Relaxed surfaces of MnAl (P4/mmm)

Miller indices refer to the conventional cell with roughly a = 2.7 Å, c = 3.6 Å. A slab's termination, or an adsorbate's site, needn't be the most stable one. Unless it was free, the lattice is the bulk crystal's, which may come from another functional.

A (101) slab with H added as an adsorbate (24 Al, 1 H and 24 Mn atoms), relaxed in r2SCAN with the first 24 atoms held:
49
Lattice="8.3587 0 0 0 9.0693 0 0 0 20.8747" pbc="T T F"
Al 1.393 0.528 5.774
Al 4.179 0.528 5.774
Al 6.966 0.528 5.774
Al 1.393 5.063 5.774
Al 4.179 5.063 5.774
Al 6.966 5.063 5.774
Mn 0 2.798 5.862
Mn 2.786 2.798 5.862
Mn 5.572 2.798 5.862
Mn 0 7.333 5.862
Mn 2.786 7.333 5.862
Mn 5.572 7.333 5.862
Mn 0 1.136 8.106
Mn 2.786 1.136 8.106
Mn 5.572 1.136 8.106
Al 1.393 3.417 8.073
Al 4.179 3.417 8.073
Al 6.966 3.417 8.073
Mn 0 5.671 8.106
Mn 2.786 5.671 8.106
Mn 5.572 5.671 8.106
Al 1.393 7.951 8.073
Al 4.179 7.951 8.073
Al 6.966 7.951 8.073
Al 1.393 1.624 10.294
Al 4.18 1.629 10.316
Al 6.965 1.629 10.316
Mn 0.006 3.903 10.283
Mn 2.78 3.903 10.283
Mn 5.572 3.902 10.269
Al 1.393 6.169 10.282
Al 4.181 6.156 10.296
Al 6.963 6.156 10.296
Mn 2.791 8.445 10.271
Mn 5.572 8.432 10.263
Mn 8.354 8.445 10.271
Mn 0.012 2.217 12.515
Mn 2.774 2.217 12.515
Mn 5.572 2.232 12.548
Mn 2.79 6.758 12.493
Mn 5.572 6.767 12.509
Mn 8.355 6.758 12.493
Al 1.393 4.516 12.561
Al 4.178 4.49 12.578
Al 6.967 4.49 12.578
Al 1.393 9 12.576
Al 4.174 9.03 12.59
Al 6.971 9.03 12.59
H 1.394 2.843 13.497

A (101) slab with N added as an adsorbate (24 Al, 24 Mn and 1 N atoms, net moment 0.5 μB), relaxed in r2SCAN with the first 24 atoms held:
49
Lattice="8.3587 0 0 0 9.0693 0 0 0 20.8747" pbc="T T F"
Al 1.393 0.528 5.774
Al 4.179 0.528 5.774
Al 6.966 0.528 5.774
Al 1.393 5.063 5.774
Al 4.179 5.063 5.774
Al 6.966 5.063 5.774
Mn 0 2.798 5.862
Mn 2.786 2.798 5.862
Mn 5.572 2.798 5.862
Mn 0 7.333 5.862
Mn 2.786 7.333 5.862
Mn 5.572 7.333 5.862
Mn 0 1.136 8.106
Mn 2.786 1.136 8.106
Mn 5.572 1.136 8.106
Al 1.393 3.417 8.073
Al 4.179 3.417 8.073
Al 6.966 3.417 8.073
Mn 0 5.671 8.106
Mn 2.786 5.671 8.106
Mn 5.572 5.671 8.106
Al 1.393 7.951 8.073
Al 4.179 7.951 8.073
Al 6.966 7.951 8.073
Mn 5.572 8.441 10.245
Al 1.393 1.639 10.271
Al 4.18 1.627 10.297
Al 6.964 1.627 10.297
Mn 2.79 3.917 10.289
Mn 5.572 3.909 10.288
Mn 8.354 3.917 10.289
Al 1.393 6.17 10.281
Al 4.181 6.17 10.3
Al 6.964 6.17 10.3
Mn 0.01 8.449 10.286
Mn 2.776 8.449 10.286
Mn 2.787 2.22 12.526
Mn 5.572 2.235 12.506
Mn 8.358 2.22 12.526
Al 1.393 4.546 12.521
Mn 2.796 6.74 12.49
Mn 5.572 6.733 12.516
Mn 8.349 6.74 12.49
Al 4.216 9.001 12.531
Al 6.929 9.001 12.531
Al 4.171 4.475 12.624
Al 6.974 4.475 12.624
Al 1.393 8.914 12.682
N 1.393 1.526 13.499

A (101) slab with N added as an adsorbate (24 Al, 24 Mn and 1 N atoms, net moment 1.5 μB), relaxed in r2SCAN with the first 24 atoms held:
49
Lattice="8.3587 0 0 0 9.0693 0 0 0 20.8747" pbc="T T F"
Al 1.393 0.528 5.774
Al 4.179 0.528 5.774
Al 6.966 0.528 5.774
Al 1.393 5.063 5.774
Al 4.179 5.063 5.774
Al 6.966 5.063 5.774
Mn 0 2.798 5.862
Mn 2.786 2.798 5.862
Mn 5.572 2.798 5.862
Mn 0 7.333 5.862
Mn 2.786 7.333 5.862
Mn 5.572 7.333 5.862
Mn 0 1.136 8.106
Mn 2.786 1.136 8.106
Mn 5.572 1.136 8.106
Al 1.393 3.417 8.073
Al 4.179 3.417 8.073
Al 6.966 3.417 8.073
Mn 0 5.671 8.106
Mn 2.786 5.671 8.106
Mn 5.572 5.671 8.106
Al 1.393 7.951 8.073
Al 4.179 7.951 8.073
Al 6.966 7.951 8.073
Al 1.393 1.635 10.318
Al 4.175 1.641 10.313
Al 6.969 1.641 10.313
Mn 0.002 3.919 10.298
Mn 2.784 3.919 10.298
Mn 5.572 3.904 10.254
Al 1.393 6.178 10.289
Al 4.189 6.163 10.29
Al 6.956 6.163 10.29
Mn 2.793 8.444 10.253
Mn 5.572 8.443 10.278
Mn 8.352 8.444 10.253
Mn 5.572 2.224 12.514
Al 4.204 4.478 12.542
Al 6.941 4.478 12.542
Mn 2.809 6.768 12.487
Mn 5.572 6.784 12.537
Mn 8.336 6.768 12.487
Al 1.393 8.963 12.513
Mn 0.035 2.232 12.56
Mn 2.751 2.232 12.56
Al 4.162 9.044 12.594
Al 6.983 9.044 12.594
Al 1.393 4.571 12.662
N 1.393 2.92 13.547

A (101) slab (24 Al and 24 Mn atoms), relaxed in r2SCAN with the first 24 atoms held:
48
Lattice="8.3587 0 0 0 9.0693 0 0 0 20.8747" pbc="T T F"
Al 1.393 0.528 5.774
Al 4.179 0.528 5.774
Al 6.966 0.528 5.774
Al 1.393 5.063 5.774
Al 4.179 5.063 5.774
Al 6.966 5.063 5.774
Mn 0 2.798 5.862
Mn 2.786 2.798 5.862
Mn 5.572 2.798 5.862
Mn 0 7.333 5.862
Mn 2.786 7.333 5.862
Mn 5.572 7.333 5.862
Mn 0 1.136 8.106
Mn 2.786 1.136 8.106
Mn 5.572 1.136 8.106
Al 1.393 3.417 8.073
Al 4.179 3.417 8.073
Al 6.966 3.417 8.073
Mn 0 5.671 8.106
Mn 2.786 5.671 8.106
Mn 5.572 5.671 8.106
Al 1.393 7.951 8.073
Al 4.179 7.951 8.073
Al 6.966 7.951 8.073
Al 1.393 1.619 10.301
Al 4.18 1.62 10.302
Al 6.965 1.62 10.302
Mn 0 3.899 10.268
Mn 2.786 3.899 10.268
Mn 5.572 3.901 10.267
Al 1.393 6.154 10.304
Al 4.179 6.154 10.304
Al 6.966 6.154 10.304
Mn 0.001 8.436 10.269
Mn 2.786 8.436 10.269
Mn 5.572 8.436 10.269
Mn 0.002 2.233 12.505
Mn 2.784 2.233 12.505
Mn 5.572 2.235 12.507
Mn -0.001 6.768 12.515
Mn 2.787 6.768 12.515
Mn 5.572 6.768 12.516
Al 1.393 4.502 12.609
Al 4.18 4.5 12.606
Al 6.965 4.5 12.606
Al 1.393 9.037 12.608
Al 4.179 9.038 12.611
Al 6.966 9.038 12.611
